Relaxed point defects in Pb2Ti3O8 (C2/m)

Each is one defect in a periodic cell, named by the atoms that it adds and removes. Nearby atoms may have rearranged, and its site needn't be the most stable one. Unless it was free, the lattice is the bulk crystal's, which may come from another functional.

Fe in place of one Ti atom (FeO80Pb20Ti29, charge +1, atomic moments summing to 2.9 μB), loosely relaxed in r2SCAN+rVV10:
130
Lattice="10.4599 5.9994 4.8804 -1.7537 11.9987 4.8237 2.5994 -8.9991 9.6758" pbc="T T T"
Fe 0.002 0 0
O 0.41 -0.001 1.839
O 0.409 3.008 2.224
O 3.968 2.992 2.919
Pb 2.134 -0.007 4.038
Pb 2.087 5.998 4.05
O 5.663 1.65 4.334
O 5.625 4.372 4.334
O -0.452 7.351 4.319
Ti 4.341 2.997 4.851
Ti 4.352 9 4.851
O 3.055 -1.638 5.372
O 3.044 1.625 5.373
O 3.031 4.351 5.38
O 9.229 4.7 5.354
O 9.227 7.298 5.353
O 3.037 7.644 5.373
O 3.063 10.371 5.37
Pb 0.51 2.995 5.629
Pb 6.591 5.995 5.647
Pb 0.504 9.019 5.624
O 4.712 2.997 6.779
O 4.725 8.992 6.776
O 4.738 0.009 7.099
O 4.732 5.992 7.086
O 4.756 11.995 7.105
Ti 3.473 -4.544 7.286
Ti 3.483 -1.438 7.269
Ti 3.47 1.444 7.273
Ti 9.611 4.438 7.288
Ti 3.464 4.551 7.268
Ti 3.467 7.441 7.262
Ti 9.61 7.558 7.286
Ti 9.591 10.447 7.273
Ti 3.489 10.552 7.267
Ti 3.498 13.444 7.266
O 2.193 -5.989 7.449
O 2.214 -0.003 7.44
O 8.33 3.031 7.393
O 2.205 5.996 7.437
O 8.333 8.966 7.39
O 2.232 12.001 7.434
O 2.215 8.997 7.749
O 2.231 -3 7.756
O 8.335 0.011 7.772
O 2.214 2.998 7.77
O 8.365 5.999 7.754
O 8.337 11.994 7.769
Pb 6.443 -2.996 8.899
Pb 6.463 3.001 8.877
Pb 0.333 5.999 8.872
Pb 6.453 8.995 8.873
Pb 6.443 15.026 8.905
O 3.908 -4.356 9.177
O 3.911 -1.63 9.16
O 9.998 1.38 9.169
O 3.891 1.636 9.176
O 3.892 4.366 9.175
O 10.029 4.641 9.153
O 10.031 7.353 9.15
O 3.906 7.633 9.156
O 3.906 10.35 9.157
O 9.988 10.612 9.17
Ti 2.605 -2.984 9.679
Ti 8.704 0.011 9.702
Ti 2.611 3.001 9.689
Ti 8.697 6 9.689
Ti 2.601 8.989 9.676
Ti 8.7 11.984 9.699
O 1.317 -1.611 10.209
O 7.399 -1.349 10.222
O 7.399 1.368 10.223
O 1.276 1.647 10.229
O 1.278 4.36 10.226
O 7.415 4.634 10.204
O 7.415 7.365 10.202
O 1.308 7.619 10.21
O 7.394 10.631 10.218
O 7.397 13.357 10.202
Pb 4.863 -6.025 10.474
Pb 4.852 0.005 10.506
Pb 10.973 3.001 10.507
Pb 4.843 6 10.502
Pb 4.862 11.996 10.48
O 2.968 -2.994 11.609
O 9.089 0.003 11.63
O 2.942 3.002 11.625
O 9.092 6.002 11.609
O 2.97 8.989 11.606
O 9.074 12 11.622
O 9.073 -3 11.945
O 9.101 3.004 11.941
O 9.091 9.003 11.938
O 9.113 14.989 11.931
O 2.973 0.034 11.989
O 2.976 5.969 11.986
Ti 7.808 -4.444 12.112
Ti 7.816 -1.551 12.111
Ti 1.715 -1.447 12.106
Ti 1.695 1.443 12.092
Ti 7.839 1.56 12.117
Ti 7.842 4.449 12.11
Ti 1.695 4.562 12.091
Ti 7.836 7.556 12.105
Ti 7.822 10.438 12.109
Ti 7.833 13.544 12.093
O 6.55 -2.995 12.274
O 6.574 3.008 12.292
O 6.567 8.991 12.279
O 6.58 0.008 12.602
O 6.594 6.003 12.6
Pb 4.714 3.005 13.731
Pb 10.796 6.005 13.75
Pb 10.802 -0.02 13.756
O 8.241 -1.372 14.009
O 8.267 1.357 14.006
O 2.082 1.702 14.026
O 2.079 4.3 14.025
O 8.275 4.649 13.999
O 8.261 7.376 14.006
O 8.25 10.638 14.007
Ti 6.965 6.003 14.528
O 5.68 4.628 15.045
O 5.642 7.351 15.045
O 11.757 1.649 15.06
Pb 9.218 3.002 15.328
Pb 9.171 9.007 15.34
O 7.338 6.008 16.459
O 10.897 5.993 17.155
O 10.898 9.001 17.54
